Relaxed crystal structures

Nb6InSi (Pm-3), relaxed in r2SCAN:
{"group": "Pm-3", "cell": {"a": 5.206}, "sites": [["Si", "1a", 0, 0, 0], ["In", "1b", 0.5, 0.5, 0.5], ["Nb", "6f", 0.2401, 0, 0.5]]}

V6GaSi (Pm-3), relaxed in PBEsol:
{"group": "Pm-3", "cell": {"a": 4.685}, "sites": [["Si", "1a", 0, 0, 0], ["Ga", "1b", 0.5, 0.5, 0.5], ["V", "6f", 0.2413, 0, 0.5]]}

Nb6SiSb (Pm-3), relaxed in r2SCAN:
{"group": "Pm-3", "cell": {"a": 5.196}, "sites": [["Si", "1a", 0, 0, 0], ["Sb", "1b", 0.5, 0.5, 0.5], ["Nb", "6f", 0.2435, 0, 0.5]]}

Nb6SiSb (F4132), relaxed in r2SCAN:
{"group": "F4_132", "cell": {"a": 10.391}, "sites": [["Si", "8a", 0, 0, 0], ["Sb", "8b", 0.5, 0.5, 0.5], ["Nb", "48g", 0.125, 0.0069, 0.2431]]}

Nb6InSi (F4132), relaxed in r2SCAN:
{"group": "F4_132", "cell": {"a": 10.434}, "sites": [["Si", "8a", 0, 0, 0], ["In", "8b", 0.5, 0.5, 0.5], ["Nb", "48g", 0.125, 0.0097, 0.2403]]}

Nb6PbSi (F4132), relaxed in r2SCAN:
{"group": "F4_132", "cell": {"a": 10.48}, "sites": [["Si", "8a", 0, 0, 0], ["Pb", "8b", 0.5, 0.5, 0.5], ["Nb", "48g", 0.125, 0.0105, 0.2395]]}

Nb6CdSi (F4132), relaxed in r2SCAN:
{"group": "F4_132", "cell": {"a": 10.407}, "sites": [["Si", "8a", 0, 0, 0], ["Cd", "8b", 0.5, 0.5, 0.5], ["Nb", "48g", 0.125, 0.0098, 0.2402]]}

Nb6InSi (Pmna), relaxed in r2SCAN:
{"group": "Pmna", "cell": {"a": 5.215, "b": 7.436, "c": 7.303}, "sites": [["Si", "2a", 0, 0, 0], ["In", "2c", 0.5, 0.5, 0], ["Nb", "4g", 0.25, 0.7698, 0.25], ["Nb", "4h", 0, 0.3586, 0.1109], ["Nb", "4h", 0, 0.1186, 0.3699]]}

Nb6InSi (P-4), relaxed in r2SCAN:
{"group": "P-4", "cell": {"a": 10.354, "c": 5.446}, "sites": [["Nb", "4h", 0.9257, 0.3979, 0.4422], ["Nb", "4h", 0.5924, 0.0954, 0.0345], ["Nb", "4h", 0.8536, 0.0182, 0.2835], ["Nb", "4h", 0.6676, 0.4821, 0.1764], ["Nb", "4h", 0.8194, 0.2825, 0.9785], ["Nb", "4h", 0.7029, 0.2035, 0.5205], ["Si", "4h", 0.8015, 0.0287, 0.7903], ["In", "4h", 0.6982, 0.473, 0.6788]]}
